Relaxed structures: Lu2Ir2O7

In Lu2Ir2O7, one O atom in 28 (next to 4 Lu) was replaced by N, P or S. All runs used one cell of 44 atoms, in which the atoms and the lattice relaxed.

Lu2Ir2O7 (started in Fd-3m), relaxed in GAM (VASP):
{"group": "I4_1/amd", "origin": 2, "cell": {"a": 7.226, "c": 10.219}, "sites": [["Ir", "8d", 0, 0, 0.5], ["Lu", "8c", 0, 0, 0], ["O", "4a", 0, 0.25, 0.875], ["O", "8e", 0, 0.25, 0.1622], ["O", "16g", 0.2129, 0.0371, 0.375]]}

Lu2Ir2O7 (Fd-3m), relaxed in r2SCAN+D3(BJ) (our DFT code):
{"group": "Fd-3m", "origin": 2, "cell": {"a": 10.035}, "sites": [["Ir", "16c", 0, 0, 0], ["Lu", "16d", 0, 0, 0.5], ["O", "8b", 0.125, 0.125, 0.625], ["O", "48f", 0.0895, 0.375, 0.375]]}

N substituting for O (next to 4 Lu) in Lu2Ir2O7 (Fd-3m), 1 in 28, relaxed in r2SCAN (our DFT code):
{"group": "P-4m2", "cell": {"a": 7.121, "c": 10.071}, "sites": [["Ir", "4j", 0, 0.2496, 0.3747], ["Ir", "4k", 0.2498, 0.5, 0.1246], ["Lu", "4j", 0, 0.2506, 0.8741], ["Lu", "4k", 0.2543, 0.5, 0.6221], ["N", "1c", 0.5, 0.5, 0.5], ["O", "1a", 0, 0, 0], ["O", "2e", 0, 0, 0.286], ["O", "2f", 0.5, 0.5, 0.2087], ["O", "2g", 0, 0.5, 0.0378], ["O", "2g", 0, 0.5, 0.4625], ["O", "2g", 0, 0.5, 0.752], ["O", "4h", 0.2862, 0.2862, 0], ["O", "4i", 0.2092, 0.2092, 0.5], ["O", "8l", 0.212, 0.2871, 0.2493]]}

N substituting for O (next to 4 Lu) in Lu2Ir2O7 (Fd-3m), 1 in 28, relaxed in PBEsol (our DFT code):
{"group": "P-4m2", "cell": {"a": 7.096, "c": 10.035}, "sites": [["Ir", "4j", 0, 0.2497, 0.3746], ["Ir", "4k", 0.2498, 0.5, 0.1246], ["Lu", "4j", 0, 0.2507, 0.874], ["Lu", "4k", 0.2544, 0.5, 0.6221], ["N", "1c", 0.5, 0.5, 0.5], ["O", "1a", 0, 0, 0], ["O", "2e", 0, 0, 0.286], ["O", "2f", 0.5, 0.5, 0.2094], ["O", "2g", 0, 0.5, 0.0372], ["O", "2g", 0, 0.5, 0.4626], ["O", "2g", 0, 0.5, 0.7518], ["O", "4h", 0.2861, 0.2861, 0], ["O", "4i", 0.2099, 0.2099, 0.5], ["O", "8l", 0.2123, 0.2868, 0.2493]]}

N substituting for O (next to 4 Lu) in Lu2Ir2O7 (Fd-3m), 1 in 28, relaxed in GAM (VASP):
{"group": "P-4m2", "cell": {"a": 7.234, "c": 10.231}, "sites": [["Ir", "4j", 0, 0.2494, 0.3748], ["Ir", "4k", 0.2499, 0.5, 0.1246], ["Lu", "4j", 0, 0.2504, 0.8739], ["Lu", "4k", 0.254, 0.5, 0.622], ["N", "1c", 0.5, 0.5, 0.5], ["O", "1a", 0, 0, 0], ["O", "2e", 0, 0, 0.2872], ["O", "2f", 0.5, 0.5, 0.2067], ["O", "2g", 0, 0.5, 0.0396], ["O", "2g", 0, 0.5, 0.4614], ["O", "2g", 0, 0.5, 0.752], ["O", "4h", 0.2875, 0.2875, 0], ["O", "4i", 0.2075, 0.2075, 0.5], ["O", "8l", 0.2107, 0.2885, 0.2494]]}

N substituting for O (next to 4 Lu) in Lu2Ir2O7 (Fd-3m), 1 in 28, relaxed in r2SCAN+D3(BJ) (our DFT code):
{"group": "P-4m2", "cell": {"a": 7.103, "c": 10.046}, "sites": [["Ir", "4j", 0, 0.2496, 0.3747], ["Ir", "4k", 0.2498, 0.5, 0.1246], ["Lu", "4j", 0, 0.2506, 0.8741], ["Lu", "4k", 0.2542, 0.5, 0.6222], ["N", "1c", 0.5, 0.5, 0.5], ["O", "1a", 0, 0, 0], ["O", "2e", 0, 0, 0.2858], ["O", "2f", 0.5, 0.5, 0.209], ["O", "2g", 0, 0.5, 0.0375], ["O", "2g", 0, 0.5, 0.4627], ["O", "2g", 0, 0.5, 0.7519], ["O", "4h", 0.2859, 0.2859, 0], ["O", "4i", 0.2095, 0.2095, 0.5], ["O", "8l", 0.2124, 0.2868, 0.2494]]}

N substituting for O (next to 4 Lu) in Lu2Ir2O7 (Fd-3m), 1 in 28, relaxed in HSE06 (our DFT code):
{"group": "P-4m2", "cell": {"a": 7.11, "c": 10.077}, "sites": [["Ir", "4j", 0, 0.2486, 0.3752], ["Ir", "4k", 0.249, 0.5, 0.1257], ["Lu", "4j", 0, 0.2486, 0.8739], ["Lu", "4k", 0.2525, 0.5, 0.6215], ["N", "1c", 0.5, 0.5, 0.5], ["O", "1a", 0, 0, 0], ["O", "2e", 0, 0, 0.2827], ["O", "2f", 0.5, 0.5, 0.2047], ["O", "2g", 0, 0.5, 0.0455], ["O", "2g", 0, 0.5, 0.4673], ["O", "2g", 0, 0.5, 0.7536], ["O", "4h", 0.2865, 0.2865, 0], ["O", "4i", 0.2048, 0.2048, 0.5], ["O", "8l", 0.2071, 0.2876, 0.2488]]}

P substituting for O (next to 4 Lu) in Lu2Ir2O7 (Fd-3m), 1 in 28, relaxed in r2SCAN (our DFT code):
44
Lattice="-0.0705 5.0798 -5.0663 -0.0194 5.1017 5.0881 10.2171 -0.0904 0.0513" pbc="T T T"
O 7.915 5.051 -4.907
Lu 3.816 3.765 -3.721
O 0.142 4.881 -2.946
O 5.384 2.521 -2.511
O 2.555 5.401 -2.532
O 0.481 7.539 -2.508
O 7.924 4.454 -2.226
O 5.128 5.08 -2.16
P 7.504 7.328 -2.193
Lu 9.407 6.073 -1.38
Ir 6.376 3.828 -1.254
Ir 3.773 6.356 -1.262
Ir 8.912 1.176 -1.16
Lu 1.216 3.609 -1.242
Ir 1.169 8.881 -1.239
O 2.446 7.616 -0.358
O 7.612 2.518 -0.3
O 4.975 2.99 -0.111
O 4.939 0.042 0.023
O 0.023 2.095 0.004
O 4.992 7.294 0.014
O 10.061 7.842 0.039
O 0.085 4.961 0.063
O 7.223 5.082 0.118
O 2.968 5.21 0.114
O 2.53 2.564 0.305
O 7.318 7.828 0.659
Lu 6.082 1.487 1.064
Ir 1.345 1.224 1.237
Ir 3.757 3.834 1.264
Lu 8.775 3.932 1.312
Lu 1.243 6.341 1.285
Ir 6.291 6.37 1.313
Ir 8.855 8.772 1.37
O 5.054 5.045 2.232
O 4.502 2.403 2.365
O 2.471 4.732 2.539
O 2.485 7.597 2.529
O 7.588 5.465 2.622
O 9.825 7.465 2.586
O 10.127 4.957 3.017
Lu 3.715 6.3 3.729
Lu 6.385 4.07 4.016
O 2.108 5.111 5.021

P substituting for O (next to 4 Lu) in Lu2Ir2O7 (Fd-3m), 1 in 28, relaxed in PBEsol (our DFT code):
44
Lattice="-0.074 5.0485 -5.0405 -0.0176 5.0775 5.0694 10.174 -0.0919 0.0566" pbc="T T T"
O 7.892 5.026 -4.875
Lu 3.767 3.742 -3.733
O 0.153 4.849 -2.944
O 5.369 2.502 -2.488
O 2.539 5.372 -2.51
O 7.905 4.449 -2.187
O 5.116 5.067 -2.137
P 7.439 7.219 -2.127
Lu 9.437 6.088 -1.393
Ir 8.867 1.174 -1.162
Lu 1.22 3.601 -1.225
Ir 6.347 3.81 -1.233
Ir 3.753 6.308 -1.246
Ir 1.16 8.84 -1.226
O 2.423 7.551 -0.36
O 7.569 2.495 -0.29
O 4.931 2.974 -0.113
O 4.934 0.037 0.018
O -0.013 2.112 0.011
O 4.967 7.227 0.032
O 10.022 7.813 0.047
O 2.069 10.058 0.041
O 0.075 4.946 0.059
O 7.168 5.03 0.141
O 2.928 5.161 0.112
O 2.515 2.539 0.309
O 7.284 7.79 0.663
Lu 6.042 1.488 1.066
Ir 1.334 1.225 1.231
Ir 3.734 3.81 1.268
Lu 8.808 3.803 1.319
Lu 1.218 6.297 1.308
Ir 6.266 6.322 1.317
Ir 8.816 8.739 1.379
O 5.028 5.016 2.229
O 4.493 2.396 2.371
O 0.48 2.585 2.425
O 2.465 4.713 2.546
O 2.471 7.556 2.527
O 7.569 5.422 2.604
O 9.776 7.434 2.582
O 10.087 4.951 3.008
Lu 3.714 6.273 3.716
Lu 6.386 4.062 3.994

P substituting for O (next to 4 Lu) in Lu2Ir2O7 (Fd-3m), 1 in 28, relaxed in GAM (VASP):
44
Lattice="-0.079 5.1724 -5.1586 -0.0166 5.1801 5.1662 10.4037 -0.0961 0.0627" pbc="T T T"
O 8.091 5.104 -5.005
Ir 1.295 6.41 -3.899
Lu 3.903 3.832 -3.763
O 0.128 4.977 -2.987
O 5.49 2.568 -2.554
O 2.625 5.515 -2.613
O 0.543 7.609 -2.507
O 8.047 4.506 -2.273
P 7.674 7.484 -2.308
O 5.22 5.164 -2.191
Lu 9.533 6.184 -1.397
Lu 1.207 3.646 -1.26
Ir 6.487 3.895 -1.276
Ir 3.837 6.475 -1.292
Ir 1.189 9.027 -1.275
Ir 9.078 1.175 -1.161
O 2.498 7.769 -0.372
O 7.731 2.546 -0.308
O 5.073 3.068 -0.102
O 5.039 0.035 0.022
O 0.025 2.096 0.009
O 0.078 5.049 0.049
O 5.086 7.417 0.007
O 7.336 5.179 0.119
O 3.041 5.296 0.09
O 10.254 7.968 0.057
O 2.571 2.61 0.32
O 7.472 7.933 0.686
Lu 6.163 1.534 1.108
Ir 3.82 3.91 1.273
Lu 8.896 4.045 1.341
Lu 1.275 6.454 1.274
Ir 6.406 6.482 1.336
Ir 9.014 8.901 1.406
O 5.134 5.142 2.236
O 4.577 2.483 2.43
O 2.508 4.798 2.563
O 9.991 7.572 2.646
O 2.532 7.716 2.568
O 7.712 5.558 2.687
O 10.303 5.008 3.076
Lu 3.779 6.371 3.777
Lu 6.522 4.077 4.099
O 2.109 5.223 5.063

P substituting for O (next to 4 Lu) in Lu2Ir2O7 (Fd-3m), 1 in 28, relaxed in r2SCAN+D3(BJ) (our DFT code):
44
Lattice="-0.0728 5.057 -5.0488 -0.0184 5.0851 5.077 10.1842 -0.0916 0.0546" pbc="T T T"
O 7.881 5.04 -4.881
Lu 3.777 3.742 -3.74
O 0.138 4.873 -2.938
O 5.367 2.503 -2.502
O 2.535 5.374 -2.51
O 7.903 4.448 -2.202
O 5.115 5.062 -2.151
P 7.451 7.261 -2.153
Lu 9.404 6.081 -1.371
Ir 3.759 6.321 -1.253
Ir 8.879 1.179 -1.16
Lu 1.236 3.626 -1.235
Ir 6.354 3.813 -1.243
Ir 1.164 8.852 -1.227
O 2.428 7.567 -0.356
O 7.582 2.507 -0.291
O 4.951 2.969 -0.11
O 4.928 0.036 0.017
O -0.001 2.116 0.01
O 4.975 7.251 0.021
O 10.03 7.818 0.048
O 0.082 4.952 0.064
O 7.198 5.044 0.134
O 2.939 5.169 0.109
O 2.52 2.547 0.303
O 7.294 7.797 0.666
Lu 6.065 1.471 1.06
Ir 1.334 1.227 1.232
Ir 3.743 3.814 1.267
Lu 8.81 3.832 1.317
Lu 1.219 6.311 1.313
Ir 6.278 6.333 1.314
Ir 8.822 8.75 1.379
O 5.041 5.02 2.234
O 4.491 2.389 2.364
O 0.498 2.541 2.475
O 2.468 4.719 2.546
O 2.475 7.57 2.528
O 7.578 5.433 2.612
O 9.792 7.449 2.586
O 10.101 4.957 3.011
Lu 3.715 6.289 3.723
Lu 6.375 4.065 3.997
O 2.127 5.044 5.064

P substituting for O (next to 4 Lu) in Lu2Ir2O7 (Fd-3m), 1 in 28, relaxed in HSE06 (our DFT code):
44
Lattice="-0.0624 5.077 -5.0632 -0.0161 5.101 5.0872 10.2079 -0.0789 0.0465" pbc="T T T"
O 7.895 5.049 -4.895
Lu 3.852 3.758 -3.7
O 0.118 4.886 -2.928
O 5.404 2.527 -2.525
O 2.556 5.423 -2.539
O 0.549 7.455 -2.414
O 7.893 4.43 -2.224
P 7.485 7.317 -2.175
O 5.118 5.06 -2.148
Lu 1.197 3.592 -1.257
Ir 6.372 3.834 -1.268
Lu 9.39 6.072 -1.345
Ir 3.786 6.386 -1.282
Ir 1.173 8.89 -1.242
Ir 8.916 1.17 -1.148
O 2.465 7.653 -0.377
O 7.629 2.547 -0.305
O 5.002 2.99 -0.122
O 4.922 0.049 0.022
O 0.049 2.055 0.014
O 4.993 7.302 0.006
O 10.054 7.861 0.047
O 0.088 4.94 0.087
O 7.2 5.09 0.115
O 3.019 5.246 0.117
O 2.536 2.578 0.299
O 7.322 7.813 0.672
Lu 6.121 1.486 1.015
Ir 1.336 1.227 1.241
Ir 3.769 3.834 1.255
Lu 8.734 3.966 1.316
Lu 1.276 6.354 1.259
Ir 6.302 6.381 1.299
Ir 8.844 8.767 1.384
O 5.066 5.061 2.212
O 4.463 2.384 2.325
O 2.48 4.741 2.529
O 2.494 7.609 2.519
O 7.59 5.477 2.616
O 9.829 7.463 2.59
O 10.121 4.946 3.054
Lu 3.699 6.302 3.726
Lu 6.38 4.107 3.993
O 2.043 5.187 4.952

S substituting for O (next to 4 Lu) in Lu2Ir2O7 (Fd-3m), 1 in 28, relaxed in r2SCAN (our DFT code):
44
Lattice="-0.0191 5.0932 -5.0837 -0.0612 5.0822 5.0727 10.1939 -0.0805 -0.0422" pbc="T T T"
O 7.974 4.995 -5.044
Lu 6.42 6.11 -3.86
O -0.027 5.114 -2.91
O 5.417 2.583 -2.575
O 2.565 5.416 -2.598
O 7.669 4.625 -2.525
S 7.631 7.744 -2.381
O 5.114 5.091 -2.175
Lu 1.329 3.866 -1.4
Lu 3.802 1.421 -1.264
Ir 3.8 6.354 -1.303
Ir 6.358 3.783 -1.248
Lu 8.876 6.069 -1.124
O 7.64 2.445 -0.382
O 2.527 7.622 -0.415
O 0.065 2.073 -0.13
O 2.932 5.035 -0.116
O 5.116 7.307 -0.063
O 4.96 0.07 0.005
O 5.021 2.937 -0.036
O 0.116 5.014 -0.023
O -0.018 7.927 -0.025
O 2.023 10.057 0.021
O 7.308 5 0.074
O 2.508 2.512 0.273
O 7.829 7.345 0.571
Lu 9.173 3.517 1.002
Ir 1.293 1.222 1.22
Ir 3.718 3.826 1.205
Ir 8.874 8.788 1.232
Lu 3.725 8.868 1.222
Lu 1.181 6.365 1.307
Ir 6.319 6.379 1.276
O 4.858 5.232 2.105
O 0.499 2.606 2.371
O 4.545 2.612 2.534
O 2.428 4.717 2.478
O 9.796 7.535 2.484
O 2.48 7.63 2.477
O 7.298 5.586 2.732
O 10.076 4.989 2.813
Lu 5.869 3.987 3.618
Ir 8.81 6.239 3.742
Ir 1.219 3.781 3.762

S substituting for O (next to 4 Lu) in Lu2Ir2O7 (Fd-3m), 1 in 28, relaxed in PBEsol (our DFT code):
44
Lattice="-0.0191 5.0705 -5.0625 -0.0655 5.0561 5.048 10.1588 -0.0847 -0.0464" pbc="T T T"
O 7.971 4.994 -5.007
Lu 6.374 6.128 -3.849
Ir 1.275 6.282 -3.845
O -0.017 5.078 -2.895
O 5.409 2.571 -2.574
O 2.558 5.386 -2.585
O 7.636 4.61 -2.526
S 7.61 7.734 -2.357
O 5.095 5.057 -2.168
Lu 1.315 3.848 -1.4
Ir 6.34 3.762 -1.254
Ir 3.782 6.32 -1.303
Lu 3.772 1.405 -1.236
Lu 8.838 6.038 -1.13
O 7.625 2.444 -0.383
O 2.517 7.598 -0.423
O 0.083 2.058 -0.134
O 2.88 5.065 -0.068
O 5.089 7.265 -0.076
O 4.953 0.059 0.001
O 5.022 2.91 -0.038
O 0.103 4.988 -0.025
O -0.017 7.907 -0.012
O 2.05 10.046 -0.016
O 7.258 4.978 0.062
O 2.497 2.51 0.278
O 7.8 7.301 0.552
Lu 9.165 3.478 1.007
Ir 3.701 3.804 1.192
Ir 8.839 8.747 1.221
Lu 3.724 8.821 1.222
Lu 1.193 6.326 1.283
Ir 6.29 6.337 1.262
O 4.815 5.215 2.08
O 4.567 2.518 2.442
O 0.465 2.552 2.402
O 2.403 4.677 2.453
O 9.75 7.488 2.47
O 2.47 7.59 2.467
O 7.253 5.543 2.73
O 10.036 4.948 2.798
Lu 5.802 3.945 3.567
Ir 1.212 3.765 3.747
Ir 8.777 6.2 3.724

S substituting for O (next to 4 Lu) in Lu2Ir2O7 (Fd-3m), 1 in 28, relaxed in GAM (VASP):
44
Lattice="-0.0164 5.1757 -5.1661 -0.0684 5.1751 5.1655 10.3707 -0.0851 -0.0522" pbc="T T T"
Lu 6.575 6.133 -3.92
O -0.008 5.182 -2.985
O 2.62 5.518 -2.653
O 5.529 2.638 -2.612
O 7.818 4.686 -2.556
S 7.735 7.835 -2.474
O 5.224 5.206 -2.199
Lu 1.369 3.966 -1.424
Lu 3.9 1.475 -1.281
Ir 6.469 3.859 -1.264
Ir 3.866 6.47 -1.329
Lu 9.014 6.219 -1.109
O 7.777 2.486 -0.401
O 2.561 7.733 -0.427
O 0.044 2.082 -0.111
O 3.023 5.099 -0.144
O 5.055 0.064 -0.01
O 5.104 3.026 -0.035
O 0.109 5.104 -0.02
O 5.195 7.436 -0.048
O -0.026 8.057 -0.017
O 2.036 10.228 0.015
O 8.05 10.219 0.019
O 7.417 5.102 0.068
O 2.555 2.552 0.286
O 7.936 7.496 0.597
Lu 9.336 3.562 1.025
Ir 1.314 1.234 1.233
Ir 3.779 3.9 1.227
Lu 3.757 9.008 1.2
Ir 6.427 6.504 1.317
Ir 9.028 8.927 1.266
Lu 1.165 6.467 1.38
O 4.952 5.317 2.152
O 0.51 2.627 2.425
O 2.446 4.783 2.501
O 9.949 7.664 2.534
O 2.516 7.769 2.528
O 4.568 2.709 2.615
O 7.441 5.699 2.761
O 10.236 5.071 2.859
Lu 6.003 4.05 3.677
Ir 1.235 3.837 3.821
Ir 8.952 6.347 3.806

S substituting for O (next to 4 Lu) in Lu2Ir2O7 (Fd-3m), 1 in 28, relaxed in r2SCAN+D3(BJ) (our DFT code):
44
Lattice="-0.0194 5.0786 -5.0705 -0.0633 5.0642 5.0561 10.1649 -0.0828 -0.044" pbc="T T T"
O 7.947 4.988 -5.029
Lu 6.372 6.141 -3.859
O 10.135 5.015 -2.944
O 5.403 2.569 -2.57
O 2.554 5.394 -2.588
O 7.635 4.617 -2.528
S 7.617 7.733 -2.367
O 5.092 5.065 -2.17
Lu 1.317 3.843 -1.397
Lu 3.769 1.393 -1.254
Ir 3.786 6.33 -1.3
Ir 6.342 3.766 -1.25
Lu 8.854 6.043 -1.141
O 7.624 2.438 -0.381
O 2.518 7.604 -0.415
O 0.071 2.073 -0.134
O 2.906 5.04 -0.092
O 5.099 7.281 -0.066
O 4.944 0.063 0.008
O 5.024 2.906 -0.029
O 0.114 5 -0.029
O -0.021 7.909 -0.026
O 2.03 10.045 0.001
O 7.29 4.977 0.072
O 2.5 2.509 0.273
O 7.803 7.318 0.561
Lu 9.147 3.511 1
Ir 1.29 1.218 1.218
Ir 3.71 3.807 1.2
Lu 3.728 8.838 1.235
Ir 8.839 8.763 1.22
Lu 1.193 6.348 1.276
Ir 6.3 6.35 1.268
O 4.842 5.208 2.097
O 0.484 2.586 2.376
O 4.557 2.564 2.494
O 2.42 4.7 2.468
O 9.765 7.51 2.47
O 2.473 7.6 2.469
O 7.272 5.56 2.726
O 10.045 4.969 2.796
Lu 5.844 3.963 3.608
Ir 1.213 3.771 3.749
Ir 8.785 6.214 3.727

S substituting for O (next to 4 Lu) in Lu2Ir2O7 (Fd-3m), 1 in 28, relaxed in HSE06 (our DFT code):
44
Lattice="0.0022 5.0889 -5.0929 -0.056 5.0729 5.0771 10.184 -0.0539 -0.0583" pbc="T T T"
O 8.041 5.087 -5.017
Lu 6.363 6.223 -3.859
O 10.147 5.054 -3
O 5.434 2.601 -2.579
O 7.656 4.695 -2.563
O 2.561 5.376 -2.617
O 5.105 5.092 -2.177
Lu 1.343 3.847 -1.412
Lu 3.895 1.491 -1.293
Ir 6.382 3.817 -1.255
Ir 3.807 6.296 -1.309
Lu 8.864 6.057 -1.171
O 2.572 7.601 -0.455
O 7.656 2.47 -0.388
O 0.075 2.076 -0.174
O 3.065 4.912 -0.227
O 5.144 7.267 -0.062
O 4.947 0.079 0.01
O 5.082 2.914 0.014
O 0.158 5.024 -0.036
O -0.008 7.936 -0.048
O 1.969 9.963 0.042
O 7.35 5.037 0.085
O 2.522 2.481 0.25
O 7.831 7.403 0.602
Lu 9.17 3.538 0.936
Ir 1.291 1.209 1.195
Ir 3.727 3.808 1.194
Ir 8.851 8.844 1.193
Lu 3.723 8.853 1.206
Ir 6.351 6.382 1.31
Lu 1.1 6.384 1.371
O 4.887 5.21 2.118
O 0.559 2.643 2.315
O 2.4 4.678 2.436
O 2.488 7.6 2.463
O 9.754 7.577 2.455
O 4.512 2.59 2.561
S 7.694 2.747 2.715
O 10.07 5.038 2.807
O 7.295 5.647 2.783
Lu 5.807 3.923 3.649
Ir 1.222 3.756 3.741
Ir 8.801 6.268 3.731
